Relaxed structures from a DFT study of Zn at the coincidence interface of Ru(0001) with β-Si3N4(0001)

They can include metastable forms and reference structures, such as a clean host or a free molecule. Learned potentials proposed many of the starting structures, and made any amorphous part.

A periodic cell (N96Ru149Si72Zn), relaxed in r2SCAN with the first 67 atoms held:
318
Lattice="13.5215 0 0 -6.7608 11.71 0 0 0 24.551" pbc="T T T"
Ru 2.24 0.791 0.638
Ru 4.955 5.45 0.638
Ru -3.128 5.488 0.618
Ru -0.438 5.472 0.638
Ru 6.314 7.772 0.618
Ru -3.189 10.163 0.618
Ru 4.944 0.763 0.735
Ru -0.457 0.888 0.662
Ru -1.814 3.144 0.735
Ru 6.22 3.066 0.662
Ru 9.002 3.11 0.68
Ru 7.588 5.405 0.707
Ru -1.715 7.775 0.707
Ru 0.995 7.759 0.662
Ru 3.627 7.806 0.735
Ru -0.434 10.147 0.68
Ru -5.877 10.243 0.707
Ru 4.95 10.166 0.68
Ru 7.614 0.785 0.839
Ru 10.392 0.82 0.839
Ru 3.578 3.05 0.823
Ru 0.849 3.183 0.823
Ru 2.329 5.48 0.823
Ru -4.508 7.808 0.788
Ru 2.273 10.108 0.839
N 11.282 1.07 21.818
N 2.063 1.39 21.819
N 6.953 1.432 21.818
N 4.525 4.998 21.819
N 0.169 5.326 21.819
N 8.827 5.316 21.804
N -2.257 8.893 21.804
N 2.044 9.211 21.818
N 6.948 9.215 21.804
Si 9.543 3.704 21.879
Si -1.563 5.524 21.944
Si 5.563 6.399 21.944
Si 5.194 9.401 21.879
Si -1.219 10.318 21.879
Si -4.003 11.5 21.944
N 4.497 0.027 22.009
Si 5.221 1.648 21.953
Si -1.186 2.462 21.953
N -2.228 3.9 22.009
Si 2.723 7.603 21.953
N 4.488 7.787 22.009
N 9.013 0.001 23.216
Si 10.805 0.17 23.215
Si 7.971 1.469 23.215
N 8.974 2.833 23.203
N 2.252 3.904 23.213
Si 8.375 6.158 23.232
N -4.508 7.808 23.184
Si -2.761 8.08 23.232
Si 7.904 9.185 23.232
Si 1.502 10.075 23.215
N -0.181 10.261 23.203
N 4.724 10.329 23.203
Si 1.597 2.174 23.281
Si 4.079 4.202 23.281
Si 1.082 5.337 23.281
N -0.166 2.264 23.372
N 4.882 2.631 23.372
N -2.109 6.414 23.38
N 6.606 6.427 23.38
N 2.041 6.818 23.372
N -4.501 10.583 23.38
Ru 10.34 3.922 2.734
Ru 4.982 8.602 2.736
Ru -1.806 10.898 2.737
Ru 0.912 1.54 2.778
Ru 3.592 1.506 2.804
Ru 6.286 1.567 2.784
Ru 11.733 1.576 2.787
Ru -0.496 3.938 2.808
Ru 2.251 3.905 2.82
Ru 4.964 3.925 2.776
Ru 7.648 3.887 2.771
Ru -1.831 6.233 2.846
Ru 0.875 6.244 2.78
Ru 9.012 6.202 2.755
Ru 3.654 6.263 2.809
Ru 6.308 6.271 2.837
Ru -3.118 8.606 2.759
Ru -0.434 8.586 2.764
Ru 2.255 8.566 2.787
Ru 7.623 8.613 2.756
Ru -4.491 10.914 2.843
Ru 6.299 10.946 2.763
Ru 8.991 1.58 2.86
Ru 0.892 10.901 2.864
Ru 3.631 10.938 2.862
Ru 2.243 0.773 4.909
Ru 4.951 0.765 4.931
Ru 7.639 0.775 4.939
Ru 10.367 0.788 4.93
Ru 13.062 0.779 4.925
Ru 0.881 3.112 4.923
Ru 3.605 3.11 4.924
Ru 6.3 3.116 4.919
Ru 9.01 3.138 4.915
Ru 11.703 3.118 4.933
Ru -0.46 5.467 4.913
Ru 2.246 5.476 4.926
Ru 4.954 5.46 4.916
Ru 7.657 5.454 4.898
Ru 10.351 5.45 4.934
Ru -1.807 7.811 4.908
Ru 0.896 7.803 4.929
Ru 3.603 7.814 4.936
Ru 6.296 7.82 4.918
Ru 9.006 7.805 4.903
Ru -3.151 10.141 4.921
Ru -0.476 10.136 4.924
Ru 2.257 10.133 4.933
Ru 4.969 10.132 4.922
Ru 7.645 10.145 4.907
Ru 2.243 3.902 7.044
Ru 9.014 6.256 7.03
Ru -3.181 8.574 7.047
Ru 9.015 1.548 7.074
Ru 11.729 1.541 7.093
Ru 0.89 1.561 7.09
Ru 3.597 1.574 7.094
Ru 6.3 1.564 7.072
Ru -0.446 3.885 7.095
Ru 4.932 3.9 7.071
Ru 7.662 3.893 7.056
Ru 10.372 3.888 7.061
Ru -1.815 6.245 7.091
Ru 0.898 6.242 7.09
Ru 3.58 6.237 7.096
Ru 6.3 6.243 7.061
Ru -0.462 8.59 7.069
Ru 2.226 8.574 7.092
Ru 4.932 8.586 7.072
Ru 7.667 8.569 7.056
Ru -4.522 10.921 7.082
Ru -1.805 10.934 7.069
Ru 0.887 10.928 7.088
Ru 3.597 10.921 7.09
Ru 6.293 10.92 7.07
Ru 7.719 5.437 9.108
Ru 6.31 7.811 9.141
Ru 2.236 0.795 9.163
Ru 4.943 0.837 9.198
Ru 7.654 0.792 9.209
Ru 10.365 0.762 9.215
Ru -1.76 3.078 9.212
Ru 9.005 3.104 9.151
Ru 6.307 3.153 9.165
Ru 4.933 5.436 9.162
Ru -0.438 5.45 9.162
Ru 10.317 5.451 9.175
Ru 0.85 7.799 9.25
Ru 3.534 7.775 9.215
Ru 8.995 7.785 9.235
Ru -1.839 7.854 9.158
Ru -3.163 10.12 9.153
Ru -0.456 10.148 9.212
Ru 2.225 10.138 9.217
Ru 4.935 10.144 9.215
Ru 7.613 10.092 9.158
Ru 13.082 0.741 9.251
Ru 0.892 3.088 9.262
Ru 3.617 3.133 9.25
Ru 2.215 5.479 9.264
Ru -1.853 6.263 11.112
Ru 6.368 6.255 11.098
Ru -4.523 10.875 11.117
Ru 10.474 3.888 11.25
Ru 4.905 8.457 11.224
Ru -1.88 11.041 11.214
Ru 11.706 1.415 11.289
Ru 9.027 1.498 11.255
Ru 6.397 1.643 11.258
Ru 2.264 3.9 11.255
Zn 7.657 3.907 11.338
Ru 9.005 6.162 11.348
Ru -3.139 8.603 11.31
Ru -0.565 8.557 11.336
Ru 2.121 8.647 11.292
Ru 7.591 8.585 11.32
Ru 3.521 10.936 11.265
Ru 6.376 10.854 11.334
Ru 0.911 10.977 11.27
Ru 0.966 1.504 11.359
Ru 3.554 1.652 11.372
Ru -0.376 3.888 11.36
Ru 4.936 3.977 11.356
Ru 0.815 6.211 11.353
Ru 3.544 6.167 11.383
N 2.116 1.403 13.219
N 4.525 5.042 13.221
N 0.184 5.32 13.226
N -2.129 8.773 13.221
N 7.023 9.382 13.229
N 11.342 1.211 13.326
N 6.85 1.38 13.305
Si 5.138 1.561 13.321
Si -1.173 2.598 13.329
N 8.818 5.38 13.324
Si -1.545 5.609 13.291
Si 5.67 6.381 13.282
Si 2.894 7.562 13.335
N 2.185 9.127 13.324
Si 5.313 9.534 13.312
Si -1.131 10.174 13.305
Si -4.029 11.466 13.282
Si 9.448 3.811 13.368
N 11.209 3.983 13.367
N 4.663 7.879 13.358
N -2.234 11.575 13.352
N 2.276 3.915 14.524
N 9.035 0.014 14.551
Si 10.786 0.262 14.629
Si 7.942 1.409 14.617
Si 1.593 2.307 14.623
Si 4.011 4.126 14.616
Si 1.227 5.316 14.623
N -4.481 7.857 14.615
Si -2.727 7.992 14.645
Si 8.014 9.275 14.649
Si 1.619 10.078 14.628
N -0.15 2.523 14.731
N 4.695 2.502 14.716
N 8.955 2.859 14.709
Si 8.33 6.253 14.686
N 2.293 6.713 14.729
N -0.138 10.233 14.707
N 4.758 10.369 14.707
N -4.498 10.678 14.747
N -2.012 6.413 14.752
N 6.591 6.389 14.752
N 4.538 0.015 16.11
N 11.286 1.066 16.115
N 2.046 1.447 16.102
N 6.994 1.44 16.106
Si 5.243 1.636 16.137
Si -1.189 2.485 16.144
Si 9.512 3.731 16.135
N -2.241 3.907 16.116
N 4.531 4.948 16.096
N 0.247 5.349 16.098
N 8.807 5.351 16.13
Si -1.515 5.523 16.147
Si 5.56 6.39 16.144
Si 2.763 7.625 16.147
N 4.52 7.824 16.114
N -2.224 8.861 16.098
N 2.058 9.241 16.117
N 6.997 9.267 16.095
Si 5.239 9.445 16.12
Si -1.182 10.287 16.119
Si -3.983 11.548 16.148
N 9.027 0.01 17.53
Si 10.784 0.203 17.538
Si 7.98 1.434 17.537
Si 1.552 2.299 17.542
N 2.268 3.914 17.524
Si 4.025 4.102 17.536
Si 1.225 5.339 17.541
N -4.496 7.821 17.534
Si -2.737 8.005 17.531
Si 7.986 9.249 17.532
Si 1.556 10.101 17.541
N -0.207 2.468 17.585
N 4.756 2.493 17.577
N 9.008 2.875 17.561
Si 8.308 6.205 17.553
N -2 6.393 17.58
N 6.545 6.373 17.587
N 2.252 6.777 17.583
N -0.205 10.274 17.558
N 4.753 10.301 17.555
N -4.505 10.69 17.578
N 4.513 0.01 19.029
N 11.295 1.042 18.983
N 2.026 1.43 18.985
N 6.989 1.456 18.978
Si 5.229 1.627 19.023
Si -1.2 2.482 19.027
Si 9.52 3.721 18.997
N -2.244 3.911 19.031
N 4.528 4.946 18.984
N 8.784 5.332 18.983
N 0.231 5.354 18.982
Si -1.529 5.527 19.023
Si 5.553 6.386 19.025
Si 2.754 7.622 19.029
N 4.512 7.811 19.032
N -2.23 8.85 18.971
N 2.021 9.231 18.983
N 6.99 9.264 18.968
Si 5.227 9.428 18.989
Si -1.204 10.293 18.99
Si -4.003 11.53 19.025
N 9.017 0.004 20.439
Si 10.78 0.184 20.407
Si 7.979 1.439 20.408
Si 1.542 2.29 20.42
N 9.022 2.868 20.421
N 2.256 3.907 20.443
Si 4.015 4.097 20.416
Si 1.212 5.334 20.419
Si 8.299 6.201 20.405
N -4.505 7.812 20.422
Si -2.749 7.996 20.396
Si 7.979 9.239 20.398
Si 1.531 10.097 20.409
N -0.227 10.286 20.423
N 4.736 10.278 20.42
N -0.213 2.466 20.473
N 4.74 2.489 20.469
N -2.026 6.386 20.467
N 6.542 6.379 20.471
N 2.243 6.766 20.47
N -4.509 10.67 20.466

A periodic cell (N96Ru149Si72Zn), relaxed in r2SCAN with the first 67 atoms held:
318
Lattice="13.5215 0 0 -6.7608 11.71 0 0 0 24.551" pbc="T T T"
Ru 2.24 0.791 0.638
Ru 4.955 5.45 0.638
Ru -3.128 5.488 0.618
Ru -0.438 5.472 0.638
Ru 6.314 7.772 0.618
Ru -3.189 10.163 0.618
Ru 4.944 0.763 0.735
Ru -0.457 0.888 0.662
Ru -1.814 3.144 0.735
Ru 6.22 3.066 0.662
Ru 9.002 3.11 0.68
Ru 7.588 5.405 0.707
Ru -1.715 7.775 0.707
Ru 0.995 7.759 0.662
Ru 3.627 7.806 0.735
Ru -0.434 10.147 0.68
Ru -5.877 10.243 0.707
Ru 4.95 10.166 0.68
Ru 7.614 0.785 0.839
Ru 10.392 0.82 0.839
Ru 3.578 3.05 0.823
Ru 0.849 3.183 0.823
Ru 2.329 5.48 0.823
Ru -4.508 7.808 0.788
Ru 2.273 10.108 0.839
N 11.282 1.07 21.818
N 2.063 1.39 21.819
N 6.953 1.432 21.818
N 4.525 4.998 21.819
N 0.169 5.326 21.819
N 8.827 5.316 21.804
N -2.257 8.893 21.804
N 2.044 9.211 21.818
N 6.948 9.215 21.804
Si 9.543 3.704 21.879
Si -1.563 5.524 21.944
Si 5.563 6.399 21.944
Si 5.194 9.401 21.879
Si -1.219 10.318 21.879
Si -4.003 11.5 21.944
N 4.497 0.027 22.009
Si 5.221 1.648 21.953
Si -1.186 2.462 21.953
N -2.228 3.9 22.009
Si 2.723 7.603 21.953
N 4.488 7.787 22.009
N 9.013 0.001 23.216
Si 10.805 0.17 23.215
Si 7.971 1.469 23.215
N 8.974 2.833 23.203
N 2.252 3.904 23.213
Si 8.375 6.158 23.232
N -4.508 7.808 23.184
Si -2.761 8.08 23.232
Si 7.904 9.185 23.232
Si 1.502 10.075 23.215
N -0.181 10.261 23.203
N 4.724 10.329 23.203
Si 1.597 2.174 23.281
Si 4.079 4.202 23.281
Si 1.082 5.337 23.281
N -0.166 2.264 23.372
N 4.882 2.631 23.372
N -2.109 6.414 23.38
N 6.606 6.427 23.38
N 2.041 6.818 23.372
N -4.501 10.583 23.38
Ru 10.341 3.921 2.735
Ru 4.988 8.604 2.736
Ru -1.802 10.903 2.738
Ru 0.916 1.545 2.778
Ru 3.598 1.511 2.807
Ru 6.291 1.572 2.788
Ru 11.736 1.581 2.789
Ru -0.493 3.942 2.807
Ru 2.254 3.907 2.819
Ru 4.969 3.929 2.778
Ru 7.653 3.891 2.761
Ru -1.826 6.24 2.842
Ru 0.879 6.248 2.78
Ru 9.012 6.206 2.769
Ru 3.658 6.268 2.808
Ru 6.315 6.275 2.839
Ru -3.114 8.611 2.755
Ru -0.433 8.589 2.765
Ru 2.259 8.571 2.787
Ru 7.627 8.616 2.755
Ru -4.486 10.92 2.843
Ru 6.302 10.949 2.763
Ru 8.995 1.588 2.866
Ru 0.896 10.905 2.864
Ru 3.634 10.943 2.863
Ru -0.451 0.79 4.924
Ru 2.251 0.783 4.909
Ru 4.963 0.778 4.935
Ru 7.648 0.785 4.937
Ru 10.371 0.8 4.933
Ru 0.889 3.122 4.925
Ru 3.618 3.122 4.926
Ru 6.309 3.124 4.924
Ru 9.016 3.148 4.936
Ru 11.711 3.126 4.935
Ru -0.452 5.475 4.908
Ru 2.253 5.483 4.925
Ru 4.961 5.468 4.909
Ru 7.664 5.463 4.903
Ru 10.358 5.461 4.921
Ru -4.506 7.814 4.906
Ru -1.801 7.822 4.92
Ru 0.902 7.812 4.928
Ru 3.611 7.822 4.934
Ru 6.305 7.826 4.931
Ru -0.47 10.145 4.927
Ru 2.261 10.142 4.935
Ru 4.975 10.14 4.923
Ru -3.141 10.152 4.919
Ru 7.651 10.155 4.904
Ru 2.258 3.915 7.045
Ru 9.021 6.266 7.048
Ru -3.166 8.598 7.047
Ru 0.904 1.576 7.088
Ru 3.615 1.592 7.09
Ru 6.319 1.597 7.093
Ru 9.024 1.577 7.098
Ru 11.74 1.561 7.091
Ru -0.432 3.896 7.101
Ru 4.957 3.909 7.09
Ru 7.674 3.912 7.058
Ru 10.377 3.894 7.058
Ru 3.589 6.25 7.087
Ru -1.794 6.26 7.078
Ru 0.909 6.255 7.09
Ru 6.313 6.255 7.067
Ru -0.452 8.606 7.077
Ru 2.237 8.592 7.088
Ru 4.944 8.6 7.075
Ru 7.677 8.589 7.051
Ru -4.509 10.939 7.083
Ru 0.9 10.944 7.089
Ru 3.606 10.935 7.085
Ru 6.307 10.933 7.065
Ru -1.788 10.953 7.073
Ru 4.934 5.456 9.149
Ru 7.736 5.461 9.125
Ru 10.331 5.471 9.13
Ru 6.321 7.827 9.146
Ru 7.626 10.116 9.146
Ru -3.148 10.156 9.144
Ru -0.424 0.759 9.244
Ru 2.255 0.815 9.158
Ru 7.668 0.809 9.219
Ru 10.383 0.779 9.208
Ru 4.976 0.87 9.215
Ru -1.738 3.094 9.208
Ru 9.019 3.141 9.227
Ru 6.342 3.184 9.248
Ru -0.419 5.461 9.157
Ru 0.862 7.815 9.247
Ru 3.543 7.788 9.209
Ru 9.014 7.789 9.215
Ru -1.834 7.874 9.162
Ru -0.44 10.165 9.216
Ru 2.242 10.159 9.22
Ru 4.947 10.164 9.205
Ru 0.911 3.099 9.264
Ru 3.638 3.148 9.262
Ru 2.227 5.498 9.265
Ru -1.845 6.27 11.103
Ru 6.364 6.266 11.088
Ru -4.513 10.885 11.108
Ru 10.512 3.904 11.217
Ru 4.899 8.488 11.22
Ru -1.87 11.051 11.22
Ru 9.057 1.526 11.265
Ru 11.728 1.45 11.276
Ru 6.46 1.687 11.293
Ru 2.266 3.919 11.259
Ru -0.549 8.555 11.333
Ru 7.587 8.632 11.306
Ru -3.11 8.687 11.312
Ru 2.127 8.672 11.286
Ru 3.555 10.949 11.264
Ru 6.388 10.87 11.313
Ru 0.943 11.002 11.272
Ru 0.979 1.515 11.356
Ru 3.566 1.664 11.378
Ru -0.333 3.898 11.39
Ru 4.969 3.993 11.354
Ru 7.747 4.019 11.369
Ru 0.803 6.233 11.354
Ru 3.574 6.175 11.371
Zn 9.069 6.38 11.621
N 2.106 1.38 13.223
N 4.525 5.021 13.22
N 0.153 5.284 13.218
N -2.159 8.765 13.226
N 7.01 9.361 13.229
N 11.303 1.21 13.319
N 6.828 1.384 13.326
Si 5.118 1.544 13.325
Si -1.208 2.599 13.332
Si 9.383 3.688 13.331
N 8.631 5.217 13.276
Si -1.583 5.578 13.274
Si 5.647 6.377 13.275
Si 2.87 7.545 13.323
N 2.156 9.104 13.323
Si 5.303 9.526 13.311
Si -1.153 10.156 13.307
Si -4.043 11.441 13.284
N 11.145 3.964 13.358
N 4.64 7.872 13.353
N -2.247 11.56 13.357
N 2.259 3.897 14.514
Si 10.766 0.249 14.624
Si 7.922 1.374 14.636
Si 1.574 2.287 14.617
Si 3.997 4.109 14.615
Si 1.205 5.293 14.614
N 9.011 7.778 14.572
Si -2.756 7.958 14.638
Si 7.999 9.225 14.641
Si 1.599 10.054 14.626
N 2.255 11.695 14.552
N -0.172 2.508 14.725
N 4.673 2.485 14.722
N 8.954 2.796 14.73
Si 8.271 6.167 14.658
N -2.043 6.38 14.74
N 2.272 6.692 14.719
N -0.157 10.216 14.704
N 4.748 10.359 14.705
N -4.507 10.633 14.744
N 6.553 6.381 14.751
N 11.271 1.048 16.113
N 2.024 1.423 16.096
N 6.972 1.413 16.119
Si 5.222 1.616 16.142
Si -1.202 2.464 16.143
Si 9.503 3.695 16.13
N 11.268 3.885 16.114
N 4.511 4.934 16.096
N 0.23 5.334 16.093
N 8.782 5.311 16.111
Si -1.532 5.501 16.141
Si 5.534 6.378 16.145
Si 2.744 7.607 16.14
N 4.498 7.811 16.111
N -2.247 8.836 16.088
N 2.039 9.22 16.114
N 6.986 9.238 16.091
Si 5.226 9.43 16.117
Si -1.202 10.266 16.115
Si -4.002 11.522 16.143
N -2.243 11.704 16.11
Si 10.772 0.188 17.538
Si 7.968 1.417 17.543
Si 1.54 2.281 17.537
N 2.254 3.898 17.519
Si 4.011 4.087 17.537
Si 1.212 5.325 17.537
Si 8.295 6.184 17.537
N 9.014 7.8 17.519
Si -2.749 7.986 17.527
Si 7.974 9.23 17.53
Si 1.542 10.085 17.537
N 2.254 11.703 17.53
N -0.218 2.453 17.582
N 4.741 2.478 17.58
N 8.999 2.855 17.565
N -2.013 6.375 17.575
N 6.532 6.358 17.58
N 2.24 6.762 17.58
N -0.221 10.255 17.552
N 4.746 10.288 17.553
N -4.519 10.672 17.578
N 11.287 1.032 18.98
N 2.018 1.419 18.983
N 6.98 1.446 18.984
Si 5.22 1.617 19.027
Si -1.208 2.472 19.026
Si 9.513 3.71 18.995
N -2.251 3.901 19.03
N 4.519 4.936 18.982
N 0.223 5.345 18.981
N 8.775 5.321 18.974
Si -1.537 5.516 19.022
Si 5.547 6.376 19.023
Si 2.747 7.611 19.026
N 4.505 7.801 19.029
N -2.24 8.838 18.965
N 2.012 9.22 18.981
N 6.984 9.251 18.968
Si 5.22 9.418 18.989
Si -1.213 10.281 18.988
Si -4.012 11.519 19.022
N -2.256 11.709 19.028
Si 10.777 0.18 20.408
Si 7.976 1.434 20.41
Si 1.539 2.284 20.417
N 9.018 2.864 20.424
N 2.252 3.902 20.441
Si 4.011 4.093 20.418
Si 1.209 5.33 20.418
Si 8.296 6.194 20.399
N -4.508 7.806 20.418
Si -2.753 7.991 20.397
Si 7.975 9.233 20.398
Si 1.527 10.091 20.407
N -0.232 10.279 20.419
N 4.733 10.272 20.419
N 2.253 11.708 20.439
N -0.217 2.461 20.47
N 4.735 2.485 20.47
N -2.029 6.381 20.465
N 6.539 6.373 20.467
N 2.239 6.761 20.471
N -4.513 10.665 20.467

A periodic cell (N96Ru149Si72Zn), relaxed in r2SCAN with the first 67 atoms held:
318
Lattice="13.5215 0 0 -6.7608 11.71 0 0 0 24.551" pbc="T T T"
Ru 2.24 0.791 0.638
Ru 4.955 5.45 0.638
Ru -3.128 5.488 0.618
Ru -0.438 5.472 0.638
Ru 6.314 7.772 0.618
Ru -3.189 10.163 0.618
Ru 4.944 0.763 0.735
Ru -0.457 0.888 0.662
Ru -1.814 3.144 0.735
Ru 6.22 3.066 0.662
Ru 9.002 3.11 0.68
Ru 7.588 5.405 0.707
Ru -1.715 7.775 0.707
Ru 0.995 7.759 0.662
Ru 3.627 7.806 0.735
Ru -0.434 10.147 0.68
Ru -5.877 10.243 0.707
Ru 4.95 10.166 0.68
Ru 7.614 0.785 0.839
Ru 10.392 0.82 0.839
Ru 3.578 3.05 0.823
Ru 0.849 3.183 0.823
Ru 2.329 5.48 0.823
Ru -4.508 7.808 0.788
Ru 2.273 10.108 0.839
N 11.282 1.07 21.818
N 2.063 1.39 21.819
N 6.953 1.432 21.818
N 4.525 4.998 21.819
N 0.169 5.326 21.819
N 8.827 5.316 21.804
N -2.257 8.893 21.804
N 2.044 9.211 21.818
N 6.948 9.215 21.804
Si 9.543 3.704 21.879
Si -1.563 5.524 21.944
Si 5.563 6.399 21.944
Si 5.194 9.401 21.879
Si -1.219 10.318 21.879
Si -4.003 11.5 21.944
N 4.497 0.027 22.009
Si 5.221 1.648 21.953
Si -1.186 2.462 21.953
N -2.228 3.9 22.009
Si 2.723 7.603 21.953
N 4.488 7.787 22.009
N 9.013 0.001 23.216
Si 10.805 0.17 23.215
Si 7.971 1.469 23.215
N 8.974 2.833 23.203
N 2.252 3.904 23.213
Si 8.375 6.158 23.232
N -4.508 7.808 23.184
Si -2.761 8.08 23.232
Si 7.904 9.185 23.232
Si 1.502 10.075 23.215
N -0.181 10.261 23.203
N 4.724 10.329 23.203
Si 1.597 2.174 23.281
Si 4.079 4.202 23.281
Si 1.082 5.337 23.281
N -0.166 2.264 23.372
N 4.882 2.631 23.372
N -2.109 6.414 23.38
N 6.606 6.427 23.38
N 2.041 6.818 23.372
N -4.501 10.583 23.38
Ru 10.342 3.921 2.738
Ru 4.986 8.603 2.737
Ru -1.803 10.901 2.736
Ru 0.915 1.542 2.79
Ru 3.597 1.51 2.803
Ru 6.291 1.57 2.789
Ru 11.735 1.579 2.784
Ru -0.493 3.941 2.802
Ru 2.257 3.905 2.82
Ru 4.967 3.925 2.781
Ru 7.651 3.891 2.764
Ru -1.826 6.236 2.844
Ru 0.878 6.246 2.778
Ru 9.012 6.203 2.758
Ru 3.657 6.265 2.809
Ru 6.314 6.271 2.843
Ru -3.116 8.608 2.757
Ru -0.43 8.589 2.764
Ru 2.259 8.568 2.786
Ru 7.625 8.616 2.757
Ru -4.488 10.917 2.84
Ru 6.302 10.947 2.763
Ru 8.994 1.583 2.864
Ru 0.895 10.903 2.863
Ru 3.634 10.94 2.862
Ru 2.252 0.776 4.91
Ru 4.962 0.772 4.934
Ru 7.646 0.779 4.933
Ru 10.369 0.795 4.932
Ru 13.066 0.781 4.926
Ru 0.886 3.119 4.917
Ru 3.617 3.116 4.936
Ru 6.309 3.121 4.928
Ru 9.016 3.144 4.925
Ru 11.708 3.121 4.946
Ru -0.456 5.47 4.908
Ru 2.253 5.481 4.927
Ru 4.962 5.465 4.912
Ru 7.666 5.457 4.906
Ru 10.358 5.453 4.924
Ru -4.509 7.808 4.905
Ru -1.8 7.816 4.901
Ru 0.902 7.806 4.927
Ru 3.608 7.817 4.933
Ru 6.304 7.821 4.921
Ru -3.142 10.144 4.915
Ru -0.471 10.143 4.925
Ru 2.261 10.137 4.933
Ru 4.971 10.134 4.924
Ru 7.65 10.151 4.917
Ru 2.259 3.906 7.043
Ru 9.022 6.263 7.045
Ru -3.169 8.586 7.045
Ru 0.905 1.57 7.093
Ru 3.612 1.582 7.085
Ru 6.314 1.584 7.093
Ru 9.022 1.564 7.09
Ru 11.732 1.555 7.081
Ru -0.44 3.898 7.082
Ru 4.955 3.901 7.094
Ru 7.674 3.902 7.068
Ru 10.379 3.886 7.08
Ru 0.911 6.249 7.095
Ru 3.589 6.241 7.093
Ru 6.32 6.242 7.08
Ru -1.799 6.255 7.082
Ru -0.453 8.598 7.068
Ru 2.236 8.582 7.087
Ru 4.944 8.59 7.071
Ru 7.675 8.577 7.051
Ru -4.51 10.927 7.074
Ru -1.796 10.942 7.073
Ru 0.897 10.937 7.087
Ru 3.603 10.928 7.093
Ru 6.301 10.923 7.067
Ru 2.246 0.814 9.149
Ru -3.151 10.132 9.14
Ru -0.401 0.749 9.209
Ru 7.669 0.8 9.22
Ru 10.374 0.775 9.216
Ru 4.959 0.854 9.212
Ru -1.73 3.079 9.218
Ru 0.909 3.086 9.206
Ru 9.019 3.111 9.215
Ru 6.332 3.163 9.244
Ru -0.425 5.458 9.159
Ru 4.941 5.455 9.162
Ru 7.73 5.457 9.152
Ru 10.354 5.469 9.152
Ru -4.504 7.807 9.234
Ru 0.86 7.81 9.246
Ru 3.542 7.776 9.21
Ru 6.324 7.815 9.151
Ru -1.83 7.864 9.156
Ru 2.234 10.144 9.213
Ru 7.623 10.1 9.151
Ru -0.448 10.16 9.213
Ru 4.939 10.152 9.203
Ru 3.636 3.134 9.266
Ru 2.224 5.49 9.264
Ru -1.824 6.266 11.108
Ru 6.368 6.264 11.114
Ru -4.519 10.878 11.114
Ru 2.258 3.909 11.247
Ru 10.506 3.907 11.223
Ru 4.906 8.488 11.213
Ru -1.89 11.043 11.215
Ru 11.738 1.417 11.286
Ru 9.053 1.505 11.271
Ru 6.406 1.643 11.283
Ru 7.691 4.006 11.33
Ru 9.044 6.19 11.308
Ru -0.556 8.564 11.332
Ru 7.609 8.595 11.315
Ru -3.133 8.661 11.307
Ru 2.123 8.656 11.286
Ru 6.337 10.814 11.316
Ru 3.549 10.932 11.258
Ru 0.936 10.979 11.268
Ru 3.597 1.67 11.38
Ru -0.327 3.892 11.392
Ru 4.987 4.007 11.353
Ru 3.54 6.147 11.385
Ru 0.825 6.229 11.359
Zn 0.906 1.489 11.579
N 4.506 5.037 13.223
N 0.157 5.288 13.219
N 8.661 5.29 13.223
N -2.152 8.771 13.22
N 7.007 9.367 13.23
N 11.308 1.224 13.327
N 2.158 1.385 13.291
N 6.813 1.382 13.319
Si 5.101 1.551 13.34
Si -1.232 2.63 13.344
Si 9.368 3.727 13.309
Si -1.579 5.591 13.283
Si 5.631 6.391 13.283
Si 2.867 7.555 13.327
N 2.16 9.121 13.321
Si 5.297 9.539 13.316
Si -1.144 10.163 13.306
Si -4.038 11.453 13.297
N 11.128 3.989 13.364
N 4.635 7.888 13.356
N -2.243 11.558 13.355
N 2.257 3.907 14.533
N 9.015 0.004 14.551
Si 10.766 0.261 14.628
Si 7.915 1.391 14.625
Si 1.585 2.291 14.639
Si 3.992 4.12 14.622
Si 1.206 5.301 14.621
Si 8.278 6.208 14.639
N -4.505 7.807 14.577
Si -2.752 7.975 14.637
Si 7.998 9.245 14.644
Si 1.602 10.068 14.627
N -0.172 2.522 14.725
N 4.68 2.503 14.732
N 8.929 2.833 14.707
N -2.038 6.396 14.743
N 6.556 6.386 14.746
N 2.269 6.705 14.723
N -0.154 10.225 14.707
N 4.745 10.37 14.712
N -4.503 10.64 14.755
N 4.52 0.006 16.111
N 11.269 1.06 16.117
N 2.021 1.43 16.12
N 6.974 1.424 16.115
Si 5.224 1.628 16.147
Si -1.201 2.475 16.144
Si 9.498 3.712 16.117
N 11.265 3.896 16.11
N 4.511 4.945 16.1
N 0.229 5.343 16.098
N 8.783 5.331 16.09
Si -1.533 5.511 16.143
Si 5.537 6.385 16.145
Si 2.745 7.617 16.142
N 4.501 7.819 16.111
N -2.243 8.848 16.089
N 2.043 9.233 16.114
N 6.985 9.248 16.094
Si 5.226 9.439 16.12
Si -1.201 10.277 16.116
Si -4.002 11.532 16.15
N 9.015 0.002 17.531
Si 10.772 0.197 17.54
Si 7.969 1.426 17.538
N 2.253 3.906 17.527
Si 4.01 4.096 17.54
Si 1.211 5.333 17.539
Si 8.297 6.193 17.528
N -4.506 7.809 17.518
Si -2.748 7.996 17.527
Si 7.975 9.238 17.531
Si 1.543 10.093 17.539
Si 1.538 2.29 17.55
N -0.221 2.464 17.586
N 4.743 2.488 17.584
N 8.996 2.868 17.554
N -2.015 6.383 17.577
N 6.534 6.364 17.579
N 2.239 6.77 17.581
N -0.219 10.264 17.554
N 4.745 10.296 17.556
N -4.516 10.678 17.584
N 4.505 0.004 19.03
N 11.286 1.038 18.983
N 2.017 1.424 18.991
N 6.982 1.452 18.981
Si 5.221 1.622 19.028
Si -1.21 2.479 19.028
Si 9.512 3.716 18.989
N -2.252 3.907 19.03
N 4.52 4.942 18.984
N 8.776 5.327 18.967
N 0.222 5.351 18.983
Si -1.538 5.522 19.022
Si 5.548 6.38 19.023
Si 2.748 7.617 19.026
N 4.506 7.806 19.029
N -2.239 8.843 18.967
N 2.014 9.226 18.981
N 6.984 9.255 18.969
Si 5.221 9.423 18.99
Si -1.213 10.287 18.989
Si -4.011 11.524 19.026
N 9.013 0.001 20.44
Si 10.776 0.182 20.408
Si 7.976 1.438 20.408
Si 1.538 2.288 20.422
N 9.018 2.868 20.419
N 2.252 3.906 20.444
Si 4.011 4.096 20.418
Si 1.209 5.333 20.418
Si 8.297 6.196 20.397
N -4.508 7.808 20.418
Si -2.753 7.994 20.396
Si 7.976 9.235 20.398
Si 1.528 10.094 20.408
N -0.231 10.282 20.42
N 4.733 10.275 20.42
N -0.217 2.465 20.472
N 4.736 2.487 20.471
N -2.03 6.383 20.467
N 6.54 6.375 20.467
N 2.239 6.764 20.47
N -4.512 10.666 20.469
